Relaxed crystal structures

KCr2OF5 (P4/mmm), relaxed in PBE:
{"group": "P4/mmm", "cell": {"a": 3.969, "c": 7.586}, "sites": [["K", "1c", 0.5, 0.5, 0], ["Cr", "2g", 0, 0, 0.2441], ["O", "1a", 0, 0, 0], ["F", "1b", 0, 0, 0.5], ["F", "4i", 0, 0.5, 0.2509]]}

KCrOF2 (Pmma), relaxed in PBE:
{"group": "Pmma", "cell": {"a": 5.593, "b": 4.047, "c": 5.613}, "sites": [["Cr", "2e", 0.25, 0, 0.2123], ["O", "2a", 0, 0, 0], ["F", "2c", 0, 0, 0.5], ["F", "2f", 0.25, 0.5, 0.2518], ["K", "2f", 0.25, 0.5, 0.7397]]}

AgCrOF2 (Pmma), relaxed in PBE:
{"group": "Pmma", "cell": {"a": 5.534, "b": 3.932, "c": 5.543}, "sites": [["Cr", "2e", 0.25, 0, 0.2266], ["O", "2a", 0, 0, 0], ["F", "2c", 0, 0, 0.5], ["F", "2f", 0.25, 0.5, 0.2804], ["Ag", "2f", 0.25, 0.5, 0.7819]]}

KCr2F5 (P4/mmm), relaxed in PBE:
{"group": "P4/mmm", "cell": {"a": 3.918, "c": 7.222}, "sites": [["K", "1c", 0.5, 0.5, 0], ["Cr", "2g", 0, 0, 0.3222], ["F", "1a", 0, 0, 0], ["F", "4i", 0, 0.5, 0.3]]}

CrF2 (C2/m), relaxed in PBE:
{"group": "C2/m", "cell": {"a": 7.639, "b": 7.605, "c": 5.927, "beta": 108.88}, "sites": [["Cr", "8j", 0.0554, 0.2501, 0.2191], ["F", "4i", 1.0254, 0, 0.2475], ["F", "4i", 0.5998, 0, 0.2445], ["F", "8j", 0.3197, 0.2142, 0.2764]]}

CrF2 (C2/m), relaxed in PBE:
{"group": "C2/m", "cell": {"a": 7.719, "b": 7.602, "c": 6.764, "beta": 90.96}, "sites": [["Cr", "8j", 0.1277, 0.2514, 0.2225], ["F", "4i", 1.0811, 0, 0.2243], ["F", "4i", 0.6702, 0, 0.2771], ["F", "8j", 0.3768, 0.2068, 0.1867]]}
